Relaxed structures from a DFT study of an O vacancy near the interface of amorphous Al2O3 on amorphous In3GaZn2O8

They can include metastable forms and reference structures, such as a clean host or a free molecule. Learned potentials proposed many of the starting structures, and made any amorphous part.

A periodic cell (Al52Ga10In30O157Zn20, charge +2), relaxed in r2SCAN:
269
Lattice="11 0 0 0 11 0 0 0 26.1985" pbc="T T T"
O 0.403 10.137 0.246
In 8.29 3.528 0.317
O 7.583 9.477 0.27
In 2.557 3.792 0.585
O 5.611 7.132 0.612
Zn 6.911 0.234 0.776
Zn 3.604 0.404 0.837
Ga 5.75 5.246 1.032
O 9.376 5.151 0.959
In 9.451 9.187 1.102
O 5.998 3.199 1.162
In 3.609 7.567 1.2
O 1.447 7.816 1.231
O 3.881 5.228 1.441
In 0.183 6.133 1.402
Zn 10.939 2.703 1.571
O 9.082 2.342 1.847
O 3.367 9.76 1.887
O 3.301 2.118 1.99
Zn 1.416 9.772 1.973
O 1.034 4.152 2.291
O 5.908 0.368 2.421
O 0.752 1.038 2.442
O 9.47 7.556 2.43
Zn 8.524 5.775 2.584
O 8.848 10.59 2.619
O 6.619 5.572 2.696
In 5.333 2.264 2.841
O 4.025 7.246 3.286
Ga 10.344 0.295 3.385
Ga 2.192 1.684 3.446
Zn 4.012 5.213 3.419
O 6.242 8.881 3.486
Zn 8.752 2.847 3.626
O 0.241 9.618 3.587
O 0.577 6.661 3.685
In 4.299 9.633 3.823
In 7.184 10.661 3.994
O 9.361 4.612 4.059
Ga 10.217 7.9 4.133
O 4.628 3.551 4.267
In 0.58 4.59 4.326
In 6.443 7.072 4.329
Zn 2.33 7.187 4.311
O 2.901 0.283 4.418
O 7.217 1.967 4.493
O 10.076 1.481 4.759
O 1.618 2.727 4.873
O 2.64 5.352 4.885
O 8.557 7.343 5.056
Zn 1.337 9.77 5.235
O 2.984 8.696 5.317
O 5.436 10.825 5.337
O 6.605 5.385 5.593
In 6.094 3.32 5.757
O 10.855 8.413 5.896
O 8.178 10.316 5.923
In 8.86 5.327 6.035
Zn 3.77 0.612 6.209
In 2.973 3.901 6.247
In 8.62 1.446 6.279
Zn 0.696 1.588 6.325
O 0.027 5.011 6.319
O 5.73 7.911 6.529
O 7.982 3.458 6.788
O 1.456 10.832 6.83
O 4.441 2.429 6.855
Zn 0.406 6.754 7.008
In 8.974 8.597 6.957
Zn 5.836 6.095 7.241
In 3.799 8.332 7.243
In 6.301 10.291 7.208
O 1.8 2.732 7.603
O 10.169 1.492 7.689
O 9.405 6.671 7.663
O 4.098 5.122 7.849
O 4.25 10.405 7.797
O 7.296 1.112 7.944
O 1.761 7.89 7.881
Ga 1.031 9.663 8.163
O 7.658 9.404 8.61
O 6.906 5.35 8.701
O 10.286 9.364 8.773
In 3.512 2.842 8.917
In 7.407 3.2 8.884
In 0.161 2.939 9.043
In 8.928 0.311 9.224
Zn 8.777 5.81 9.269
O 4.234 8.072 9.347
O 9.347 3.951 9.569
O 5.433 3.284 9.815
In 5.035 5.39 9.849
Zn 2.394 7.373 9.799
O 1.797 9.959 9.806
In 3.884 10.171 9.978
O 1.869 3.652 10.06
O 3.779 1.309 10.344
O 10.452 1.329 10.345
Ga 10.397 8.176 10.351
O 7.772 1.745 10.534
O 0.678 6.881 10.522
O 8.72 7.349 10.511
In 6.869 8.536 10.45
O 5.911 10.435 10.634
Zn 5.864 1.463 10.808
Zn 0.664 10.984 11.014
O 3.364 6.082 11.053
O 6.163 6.582 11.137
O 10.326 9.557 11.608
In 9.238 2.72 11.717
In 1.618 4.985 11.691
Ga 3.288 1.995 12.036
Zn 8.05 6.254 12.112
O 3.712 9.444 12.064
O 10.913 3.821 12.236
O 1.843 0.888 12.286
In 4.556 7.404 12.289
O 7.984 4.38 12.441
O 6.33 8.608 12.627
O 3.076 3.669 12.7
O 4.986 1.337 12.754
Zn 5.457 10.36 12.761
O 9.939 1.315 13.309
Ga 10.037 8.872 13.301
O 8.737 7.54 13.421
Ga 0.73 1.228 13.696
In 2.459 9.337 13.697
O 0.695 8.207 13.751
O 1.069 5.456 13.895
Al 10.996 4.075 13.971
O 3.487 7.41 13.996
O 5.683 3.9 14.155
Al 7.562 4.137 14.152
Ga 5.821 2.064 14.251
Zn 3.808 4.393 14.319
O 7.644 2.327 14.394
In 7.208 8.503 14.559
O 6.328 10.454 14.602
O 0.967 2.763 14.659
O 1.283 10.795 14.666
O 9.474 4.433 14.781
O 9.442 9.819 14.808
Al 0.803 6.868 14.877
In 9.057 0.985 15.219
O 7.323 5.606 15.259
O 3.093 9.278 15.736
Al 9.02 5.802 15.843
O 10.241 7.098 15.773
O 5.201 1.509 15.933
O 4.088 5.662 15.883
Al 3.684 7.527 15.852
O 5.676 7.602 15.896
O 3.015 3.431 16.241
O 1.947 6.749 16.176
Al 5.828 5.757 16.323
Al 9.831 8.813 16.275
Al 1.844 10.404 16.346
Al 6.101 10.991 16.261
Al 1.216 2.551 16.439
O 10.372 1.991 16.622
O 8.123 8.41 16.596
Al 2.403 5.089 16.704
O 7.773 0.326 16.785
O 2.024 1.062 16.914
Al 4.533 2.807 16.985
O 0.301 9.584 16.985
O 0.666 4.194 17.058
O 5.773 4.088 17.183
O 8.906 5.006 17.411
O 5.502 9.759 17.365
Al 9.794 3.445 17.468
Al 6.579 8.195 17.461
O 8.05 2.768 17.876
O 6.672 6.323 17.921
O 3.875 7.663 17.852
Al 7.296 4.363 18.091
O 2.603 10.169 18.226
Al 7.905 1.112 18.373
Al 4.114 9.317 18.356
O 4.198 1.962 18.472
O 2.574 5.219 18.455
Al 2.529 1.058 18.747
Al 0.841 9.529 18.726
O 1.432 2.5 18.892
Al 2.744 6.881 18.961
Al 1.139 4.295 19.115
O 6.46 0.505 19.205
O 1.351 7.904 19.186
O 6.845 8.482 19.225
O 10.181 3.411 19.253
O 9.34 0.794 19.38
O 10.185 9.018 19.361
O 0.047 5.66 19.496
O 0.807 0.138 19.601
Al 10.892 1.78 19.602
Al 7.233 6.747 19.661
O 7.523 4.675 19.854
Al 5.059 1.46 19.978
Al 9.443 4.971 20.039
O 8.938 6.74 20.043
Al 10.686 7.358 19.95
O 4.551 9.296 20.154
Al 6.396 9.912 20.319
Al 9.497 10.287 20.322
O 3.361 0.791 20.426
O 3.461 6.733 20.561
O 5.949 6.34 20.842
O 5.903 2.78 20.949
O 1.861 4.271 20.923
O 7.982 10.153 21.115
O 0.436 1.854 21.338
Al 6.123 4.595 21.294
Al 4.853 7.709 21.31
O 5.563 0.294 21.443
Al 0.962 0.145 21.5
Al 3.792 10.39 21.538
O 2.063 9.773 21.592
Al 2.969 5.455 21.655
O 0.168 7.363 21.668
O 9.79 4.638 21.755
O 10.416 10.382 21.808
O 6.21 8.707 21.98
Al 1.397 3.053 22.116
O 4.387 4.53 22.207
Al 6.453 1.643 22.273
Al 1.717 8.114 22.429
Al 0.187 5.721 22.584
O 3.667 8.285 22.591
O 8.144 2.123 22.688
Al 7.595 9.47 22.694
O 7.173 4.761 22.808
O 1.968 6.294 22.83
Al 8.719 3.846 22.91
O 2.789 2.352 23.005
O 0.714 4.04 23.34
O 3.953 10.861 23.367
O 1.007 0.38 23.524
Al 4.151 3.359 23.512
O 9.034 8.853 23.544
Al 10.508 9.992 23.511
O 7.06 10.975 23.65
O 5.589 2.322 23.694
Al 2.643 0.844 23.944
O 0.78 8.765 23.915
O 10.186 5.918 24.043
O 5.063 6.427 24.044
Al 8.383 1.229 24.247
Al 6.595 5.719 24.214
Al 4.174 7.877 24.226
Al 5.398 10.747 24.385
Al 9.363 7.357 24.52
O 9.814 0.289 24.643
O 9.275 3.488 24.566
O 5.438 9.046 24.829
Al 10.957 4.162 24.914
O 7.638 7.041 24.871
O 4.028 3.39 25.295
Al 0.492 0.746 25.425
O 2.892 8.094 25.411
O 2.324 0.801 25.644
Al 5.681 2.574 25.601
O 6.582 4.561 25.559
O 7.455 1.758 25.667
Al 1.095 8.45 25.677
Al 6.61 8.168 25.832
O 5.17 0.739 25.85
O 0.335 2.504 25.856
O 10.326 7.815 25.929
O 1.095 5.071 25.964

A periodic cell (Al52Ga10In30O157Zn20), relaxed in r2SCAN:
269
Lattice="11 0 0 0 11 0 0 0 26.1985" pbc="T T T"
O 0.371 10.11 0.184
In 8.291 3.483 0.318
O 7.519 9.435 0.252
In 2.528 3.754 0.599
O 5.559 7.093 0.598
Zn 6.888 0.193 0.834
Zn 3.559 0.371 0.772
Ga 5.723 5.204 1.046
O 9.249 5.166 0.982
In 3.493 7.452 1.111
In 9.379 9.13 1.129
O 5.942 3.157 1.158
O 1.34 7.749 1.176
O 3.845 5.193 1.426
In 0.11 6.033 1.437
Zn 0.023 2.516 1.571
O 9.161 2.272 1.748
O 3.266 9.707 1.747
O 3.282 2.073 1.899
Zn 1.323 9.729 1.944
O 1.014 4.042 2.278
O 9.409 7.482 2.428
O 5.83 0.152 2.451
O 0.824 0.849 2.522
O 8.815 10.565 2.585
Zn 8.442 5.704 2.671
In 5.308 2.14 2.838
O 6.511 5.579 2.752
O 3.969 7.261 3.168
Ga 2.31 1.56 3.424
Zn 4.102 5.197 3.418
Ga 10.308 0.181 3.467
Zn 8.85 2.786 3.559
O 0.562 6.539 3.643
O 0.178 9.49 3.588
In 4.28 9.527 3.584
O 7.139 2.041 3.999
O 9.421 4.56 4.057
Ga 10.161 7.744 4.128
O 6.177 8.956 4.097
In 7.243 10.745 4.158
O 3.564 0.479 4.295
O 4.638 3.507 4.299
Zn 2.329 7.139 4.282
In 0.613 4.476 4.359
In 6.397 6.941 4.519
O 10.005 1.514 4.667
O 1.709 2.595 4.821
O 2.639 5.308 4.853
O 8.515 7.18 5.054
O 2.96 8.752 5.171
Zn 1.174 9.495 5.288
In 6.312 2.957 5.7
O 6.762 5.072 5.67
O 8.69 10.222 5.73
O 10.855 8.137 5.874
O 6.244 0.532 5.957
In 3.207 3.765 6.043
Zn 4.215 0.658 6.129
In 8.887 5.116 6.087
O 5.258 7.201 6.295
Zn 1.043 1.518 6.38
O 0.059 4.791 6.425
In 8.993 1.152 6.516
O 1.394 10.656 6.744
O 8.136 3.11 6.84
O 4.632 2.465 6.936
In 8.907 8.461 6.899
Zn 0.422 6.604 7.057
In 3.827 8.353 7.14
Zn 5.78 5.669 7.291
O 2.038 2.805 7.513
O 9.453 6.542 7.646
O 10.606 1.576 7.683
O 4.268 10.402 7.651
O 1.786 7.853 7.864
In 6.402 10.595 7.856
O 4.149 4.971 8.208
Ga 0.989 9.608 8.173
O 7.3 8.776 8.263
O 7.988 0.855 8.412
In 0.246 3.239 8.741
O 6.981 5.137 8.78
O 10.241 9.32 8.818
In 3.616 2.969 8.901
In 7.628 3.026 8.981
Zn 8.759 5.824 9.276
O 4.269 8.189 9.338
O 9.459 4.013 9.656
Zn 2.532 7.302 9.691
O 1.784 10.088 9.754
O 1.852 3.824 9.932
In 3.874 10.228 9.884
In 9.361 0.224 9.976
O 5.598 3.046 9.966
In 5.242 5.194 10.075
O 5.962 10.593 10.116
O 3.415 1.381 10.322
In 6.884 8.498 10.322
O 10.788 1.693 10.439
Ga 10.442 8.191 10.391
O 8.783 7.32 10.534
Zn 1.405 0.759 10.626
O 0.816 6.982 10.58
Zn 6.157 1.4 10.947
O 8.047 1.75 10.883
O 3.481 6.118 11.059
O 6.236 6.594 11.246
In 1.673 5.088 11.526
O 10.121 9.617 11.584
In 9.502 3.011 11.752
O 3.717 9.587 12.037
Ga 3.42 2.116 12.079
Zn 8.1 6.32 12.137
In 4.572 7.546 12.206
O 2.036 0.967 12.485
O 0.038 4.266 12.497
O 8.081 4.462 12.513
O 6.339 8.845 12.485
O 5.091 1.411 12.732
O 3.106 3.804 12.658
Zn 5.31 10.434 12.926
O 9.972 1.485 13.327
Ga 9.982 8.929 13.297
O 8.69 7.586 13.499
In 2.36 9.365 13.607
Ga 0.739 1.25 13.723
O 0.619 8.123 13.738
O 3.48 7.501 13.934
O 5.701 4.004 14.108
Al 0.111 4.173 14.244
Al 7.609 4.216 14.196
Zn 3.846 4.62 14.203
Ga 5.84 2.183 14.286
O 7.643 2.43 14.518
In 7.161 8.591 14.521
O 6.251 10.5 14.643
O 1.119 10.723 14.639
O 1.285 5.372 14.745
O 0.945 2.725 14.774
O 9.377 9.887 14.806
O 9.5 4.511 14.91
Al 0.78 7.02 15.107
In 9.08 1.065 15.222
O 7.305 5.653 15.317
O 3.123 9.412 15.639
O 4.022 5.753 15.805
Al 3.686 7.658 15.812
O 5.159 1.601 15.928
Al 8.981 5.886 15.936
O 10.19 7.197 15.907
O 5.64 7.668 15.854
Al 6.056 0.08 16.285
O 2.919 3.498 16.31
Al 5.762 5.817 16.31
Al 9.737 8.922 16.31
Al 1.805 10.421 16.291
O 1.982 7.08 16.36
Al 2.253 5.203 16.493
Al 1.202 2.577 16.569
O 8.042 8.494 16.602
O 10.325 1.983 16.717
O 7.742 0.382 16.77
O 2.031 1.054 16.871
Al 4.436 2.888 16.983
O 0.254 9.643 16.97
O 0.511 4.224 17.107
O 5.689 4.161 17.176
O 5.46 9.836 17.367
Al 9.741 3.497 17.466
O 8.847 5.071 17.494
Al 6.5 8.251 17.452
O 7.976 2.822 17.862
O 6.605 6.383 17.908
O 3.953 7.724 17.852
Al 7.22 4.411 18.085
O 2.564 10.171 18.205
O 2.48 5.28 18.303
Al 7.869 1.162 18.354
Al 4.09 9.372 18.362
O 4.157 1.99 18.456
Al 2.492 1.059 18.711
Al 0.804 9.553 18.698
O 1.373 2.513 18.765
Al 2.701 6.922 18.826
Al 1.092 4.345 19.014
O 6.426 0.548 19.19
O 1.308 7.933 19.163
O 6.789 8.527 19.219
O 10.111 3.422 19.258
O 10.133 9.042 19.315
O 9.29 0.811 19.365
Al 10.844 1.799 19.547
O 10.998 5.683 19.49
O 0.774 0.163 19.562
Al 7.179 6.79 19.645
O 7.447 4.715 19.846
Al 10.641 7.382 19.919
Al 5.022 1.502 19.955
Al 9.387 4.994 20.005
O 8.886 6.77 20.017
O 4.504 9.345 20.148
Al 6.349 9.954 20.309
Al 9.442 10.299 20.291
O 3.317 0.826 20.397
O 3.42 6.745 20.454
O 1.853 4.252 20.82
O 5.906 6.38 20.838
O 5.862 2.814 20.928
O 7.936 10.168 21.102
O 0.416 1.874 21.275
Al 6.079 4.63 21.279
Al 4.783 7.735 21.255
O 5.522 0.338 21.417
Al 0.921 0.162 21.481
Al 2.922 5.469 21.55
Al 3.75 10.435 21.507
O 0.099 7.401 21.638
O 2.034 9.788 21.554
O 9.724 4.655 21.724
O 10.378 10.383 21.762
Al 1.378 3.075 22.049
O 6.131 8.743 21.955
O 4.335 4.557 22.159
Al 6.402 1.683 22.257
Al 1.666 8.118 22.384
Al 0.113 5.738 22.547
O 3.603 8.237 22.559
O 8.097 2.125 22.681
O 1.902 6.279 22.731
Al 7.53 9.471 22.671
O 7.124 4.761 22.797
Al 8.681 3.856 22.902
O 2.766 2.38 22.957
O 0.668 4.041 23.281
O 3.924 10.864 23.328
O 0.985 0.396 23.448
Al 4.111 3.401 23.494
O 8.968 8.832 23.485
Al 10.438 9.953 23.457
O 7.006 10.958 23.638
O 5.547 2.357 23.672
Al 2.616 0.867 23.889
O 0.73 8.764 23.87
O 10.117 5.934 23.992
O 4.99 6.371 24.058
Al 8.332 1.203 24.231
Al 6.535 5.687 24.222
Al 4.107 7.829 24.193
Al 5.351 10.718 24.378
O 9.258 3.479 24.545
Al 9.28 7.348 24.489
O 9.778 0.263 24.569
O 7.559 7.033 24.83
O 5.357 9.011 24.805
Al 10.958 4.07 24.886
O 3.981 3.388 25.272
O 2.798 8.016 25.348
Al 0.466 0.688 25.357
O 2.294 0.763 25.575
Al 5.646 2.568 25.597
O 6.554 4.524 25.557
Al 1.001 8.42 25.646
O 7.42 1.729 25.656
O 5.14 0.725 25.823
O 0.319 2.434 25.803
Al 6.537 8.14 25.816
O 10.226 7.835 25.881
O 1.031 5.011 25.957

A periodic cell (Al52Ga10In30O157Zn20), relaxed in r2SCAN:
269
Lattice="11 0 0 0 11 0 0 0 26.1985" pbc="T T T"
O 7.519 9.465 0.248
O 0.332 10.059 0.199
In 8.237 3.508 0.396
In 2.537 3.744 0.642
O 5.539 7.148 0.633
Zn 6.919 0.232 0.817
Zn 3.584 0.343 0.774
O 9.208 5.176 1.032
Ga 5.724 5.259 1.059
In 3.461 7.452 1.1
In 9.371 9.095 1.1
O 5.956 3.186 1.162
O 1.303 7.712 1.159
O 3.842 5.211 1.412
In 0.086 5.998 1.446
Zn 0.037 2.427 1.628
O 9.167 2.252 1.737
O 3.261 9.679 1.746
O 3.288 2.041 1.909
Zn 1.322 9.707 1.948
O 1.009 3.996 2.28
O 5.851 0.136 2.439
O 9.421 7.482 2.432
O 0.851 0.782 2.558
O 8.843 10.526 2.576
Zn 8.44 5.723 2.734
In 5.326 2.133 2.827
O 6.508 5.616 2.782
O 3.93 7.26 3.16
Zn 4.106 5.19 3.407
Ga 10.317 0.096 3.515
Ga 2.336 1.526 3.456
Zn 8.864 2.752 3.558
O 0.546 6.504 3.65
O 0.221 9.43 3.619
In 4.284 9.468 3.577
O 7.151 2.002 3.981
O 9.439 4.526 4.075
Ga 10.173 7.731 4.141
O 6.17 8.924 4.148
O 4.687 3.534 4.24
In 7.258 10.711 4.157
O 3.578 0.404 4.293
Zn 2.312 7.11 4.292
In 0.633 4.432 4.373
O 10.031 1.507 4.616
In 6.409 6.903 4.604
O 1.75 2.574 4.846
O 2.624 5.274 4.795
O 8.531 7.148 5.051
O 2.989 8.699 5.215
Zn 1.197 9.431 5.328
O 8.849 10.165 5.579
In 6.335 2.931 5.679
O 6.813 5.038 5.748
O 10.857 8.088 5.914
O 6.364 0.488 6.005
Zn 4.298 0.592 6.098
In 3.227 3.846 6.119
In 8.926 5.059 6.106
Zn 1.2 1.488 6.431
O 5.309 7.118 6.384
In 9.108 1.061 6.473
O 0.097 4.788 6.455
O 4.615 2.4 6.735
O 8.187 3.001 6.782
O 1.351 10.601 6.773
In 8.869 8.46 6.882
Zn 0.406 6.593 7.106
In 3.909 8.345 7.153
Zn 5.781 5.552 7.418
O 10.681 1.686 7.587
O 2.161 2.712 7.6
O 9.388 6.513 7.671
O 4.287 10.389 7.68
O 4.042 4.843 7.876
O 1.839 7.827 7.9
In 6.392 10.856 8.04
O 7.22 8.864 8.128
Ga 1.012 9.557 8.214
O 8.311 0.634 8.414
In 0.357 3.216 8.757
O 10.249 9.27 8.812
In 7.769 2.834 8.894
In 3.866 2.916 8.852
O 6.892 4.88 8.921
O 5.887 1.882 9.066
Zn 8.664 5.693 9.266
O 4.348 8.158 9.338
O 9.491 3.936 9.635
Zn 2.52 7.245 9.696
O 1.802 10.095 9.771
In 3.886 10.205 9.907
O 1.899 3.798 9.981
In 6.592 8.24 10.015
In 9.472 0.133 10.076
O 3.486 1.364 10.323
Ga 10.312 8.088 10.332
O 6.009 10.333 10.254
O 10.84 1.649 10.438
O 8.624 7.278 10.436
In 5.244 4.782 10.539
O 0.703 6.928 10.5
Zn 1.514 0.832 10.597
Zn 6.222 1.24 10.894
O 8.102 1.657 10.904
O 3.358 6.2 11.122
O 6.14 6.543 11.243
In 1.649 5.069 11.548
O 10.014 9.553 11.525
In 9.487 3.008 11.74
Ga 3.481 2.165 12.047
O 3.703 9.584 12.03
Zn 8.001 6.376 12.124
In 4.513 7.516 12.286
O 2.1 0.997 12.487
O 10.993 4.274 12.492
O 8.036 4.483 12.477
O 6.239 8.702 12.64
O 5.163 1.396 12.654
O 3.066 3.795 12.727
Zn 5.341 10.389 12.895
O 9.999 1.476 13.29
Ga 9.952 8.929 13.279
O 8.687 7.581 13.489
In 2.361 9.434 13.616
Ga 0.774 1.302 13.688
O 0.607 8.184 13.704
O 3.388 7.558 13.981
O 5.686 3.963 14.097
Ga 5.882 2.134 14.25
Al 0.086 4.213 14.237
Al 7.583 4.232 14.175
Zn 3.799 4.487 14.332
O 7.675 2.442 14.481
In 7.143 8.597 14.54
O 6.293 10.577 14.621
O 1.118 10.783 14.64
O 1.263 5.415 14.714
O 0.933 2.768 14.755
O 9.373 9.904 14.784
O 9.472 4.541 14.895
Al 0.785 7.068 15.069
In 9.1 1.076 15.196
O 7.275 5.685 15.289
O 3.118 9.464 15.661
O 4.006 5.796 15.812
Al 3.657 7.696 15.829
O 5.173 1.626 15.915
Al 8.96 5.932 15.903
O 10.185 7.235 15.872
O 5.619 7.705 15.87
Al 6.075 0.11 16.279
O 2.941 3.543 16.255
Al 5.742 5.86 16.309
Al 9.736 8.952 16.298
Al 1.8 10.475 16.295
O 1.949 7.113 16.363
Al 1.191 2.612 16.543
Al 2.226 5.249 16.495
O 8.038 8.514 16.593
O 10.327 2.022 16.689
O 7.765 0.41 16.762
O 2.042 1.111 16.863
Al 4.451 2.916 16.965
O 0.246 9.691 16.961
O 0.526 4.261 17.074
O 5.688 4.198 17.16
Al 9.733 3.537 17.43
O 5.46 9.87 17.36
O 8.842 5.116 17.466
Al 6.492 8.282 17.455
O 7.976 2.866 17.837
O 6.597 6.417 17.904
O 3.927 7.763 17.856
Al 7.215 4.456 18.07
O 2.556 10.227 18.204
Al 7.872 1.208 18.339
O 2.474 5.31 18.303
Al 4.077 9.415 18.348
O 4.162 2.047 18.451
Al 2.5 1.115 18.708
Al 0.796 9.599 18.692
O 1.375 2.556 18.765
Al 2.684 6.954 18.836
Al 1.079 4.381 19.011
O 6.421 0.601 19.163
O 10.122 3.464 19.214
O 1.302 7.983 19.164
O 6.775 8.559 19.218
O 10.119 9.083 19.296
O 9.288 0.86 19.354
O 10.99 5.734 19.44
Al 10.842 1.841 19.544
O 0.762 0.202 19.561
Al 7.167 6.819 19.649
O 7.442 4.759 19.832
Al 10.628 7.423 19.901
Al 5.035 1.565 19.962
Al 9.383 5.03 19.96
O 8.878 6.807 20.005
O 4.49 9.389 20.136
Al 6.336 10.004 20.289
Al 9.434 10.343 20.274
O 3.311 0.891 20.39
O 3.394 6.777 20.467
O 1.821 4.298 20.841
O 5.893 6.416 20.845
O 5.872 2.856 20.956
O 7.923 10.216 21.076
O 0.408 1.906 21.273
Al 6.087 4.664 21.299
Al 4.768 7.777 21.254
O 5.522 0.391 21.389
Al 0.912 0.193 21.477
Al 3.753 10.502 21.483
O 9.773 4.649 21.644
Al 2.899 5.509 21.577
O 0.085 7.436 21.623
O 2.04 9.828 21.551
O 10.366 10.414 21.749
O 6.106 8.802 21.956
Al 1.349 3.111 22.061
O 4.317 4.599 22.182
Al 6.449 1.703 22.296
Al 1.647 8.15 22.376
Al 0.057 5.762 22.526
O 3.575 8.237 22.564
O 8.119 2.274 22.685
Al 7.497 9.569 22.66
O 7.131 4.853 22.818
O 1.842 6.294 22.756
O 2.734 2.422 22.988
Al 8.754 4.059 22.966
O 0.605 4.046 23.313
O 3.935 10.908 23.299
O 0.982 0.42 23.439
Al 10.394 9.982 23.441
Al 4.099 3.43 23.507
O 8.919 8.89 23.476
O 6.984 0.077 23.58
O 5.543 2.407 23.684
O 9.802 5.891 23.8
Al 2.615 0.876 23.883
O 0.692 8.79 23.858
O 4.94 6.4 24.111
Al 6.498 5.743 24.238
Al 4.083 7.876 24.2
Al 8.476 1.464 24.256
Al 9.193 7.374 24.434
Al 5.363 10.78 24.356
O 9.786 0.307 24.57
O 9.293 3.353 24.59
O 7.495 7.098 24.845
O 5.329 9.071 24.81
Al 0.024 3.852 24.947
O 3.962 3.39 25.293
O 2.763 8.032 25.344
Al 0.492 0.604 25.36
O 2.313 0.642 25.562
Al 5.641 2.586 25.595
O 6.554 4.582 25.576
Al 0.965 8.394 25.627
O 7.419 1.775 25.662
O 5.146 0.755 25.826
O 10.202 7.777 25.816
Al 6.495 8.198 25.832
O 0.397 2.329 25.858
O 0.977 4.946 25.961
